Relaxed point defects in TiAl2O5 (Cmcm)

Each is one defect in a periodic cell, named by the atoms that it adds and removes. Nearby atoms may have rearranged, and its site needn't be the most stable one. Unless it was free, the lattice is the bulk crystal's, which may come from another functional.

One interstitial He atom (Al20HeO50Ti10), relaxed in r2SCAN with the lattice free:
81
Lattice="0 0 9.677 0 9.3486 -9.677 -8.9876 -14.023 9.677" pbc="T T T"
Ti -1.818 6.37 -7.247
O -0.022 7.115 -7.247
O -1.816 5.064 -5.96
Al -0.023 8.01 -5.368
Al -1.817 5.96 -4.29
O -0.021 6.406 -4.187
O -1.817 4.232 -3.695
O -0.023 8.906 -3.695
He -5.414 0.226 -2.408
O -3.623 2.18 -2.408
Ti -1.823 2.928 -2.408
Ti -0.017 7.602 -2.408
O -3.575 -0.444 -1.114
O -1.817 4.232 -1.121
O -0.023 8.906 -1.121
O -7.215 -2.948 -0.636
O -1.819 1.732 -0.629
O -0.021 6.406 -0.629
Al -3.612 1.29 -0.518
Al -0.024 1.286 -0.526
Al -1.817 5.96 -0.526
O -5.414 -1.774 0.645
Al -3.613 -1.338 0.552
Al -1.817 3.335 0.552
Al -0.023 8.01 0.552
O -3.613 2.901 0.66
O -0.022 2.892 0.662
O -3.619 0.392 1.147
O -0.024 0.39 1.144
O -1.816 5.064 1.144
Ti -5.414 -2.981 2.43
O -7.209 -2.231 2.43
O -3.62 -2.231 2.43
Ti -3.617 1.7 2.43
Ti -0.022 1.696 2.43
O -1.818 2.44 2.43
O -5.414 -4.28 3.719
O -3.619 0.392 3.714
O -0.024 0.39 3.717
O -7.215 -6.448 4.201
O -5.414 -1.774 4.216
O -1.818 -1.782 4.199
O -3.613 2.901 4.201
O -0.022 2.892 4.199
Al -5.414 -6.014 4.308
Al -3.613 -1.338 4.309
Al -1.817 3.335 4.309
Al -7.216 -8.059 5.379
Al -5.414 -3.377 5.392
Al -3.612 1.29 5.379
Al -0.024 1.286 5.387
O -5.414 -7.61 5.469
O -7.215 -2.948 5.497
O -3.613 -2.948 5.497
O -1.819 1.732 5.49
O -5.414 -5.11 5.982
O -3.575 -0.444 5.975
O -7.205 -7.169 7.269
Ti -5.414 -6.407 7.269
O -5.414 -2.473 7.269
O -1.811 -2.502 7.269
Ti -3.598 -1.748 7.269
O -0.03 2.172 7.269
O -7.254 -9.793 8.563
O -5.414 -5.11 8.556
O -3.613 -2.948 9.041
O -5.414 -7.61 9.069
Al -5.414 -3.377 9.146
Al -7.216 -8.059 9.159
Al -7.216 -10.687 10.229
Al -5.414 -6.014 10.23
O -7.215 -6.448 10.337
O -1.818 -1.782 10.339
O -7.209 -8.957 10.824
O -5.414 -4.28 10.819
Ti -7.211 -7.648 12.108
O -5.414 -6.899 12.108
O -7.209 -8.957 13.391
Al -7.216 -10.687 13.986
O -7.254 -9.793 15.652
Ti -7.23 -11.096 16.946
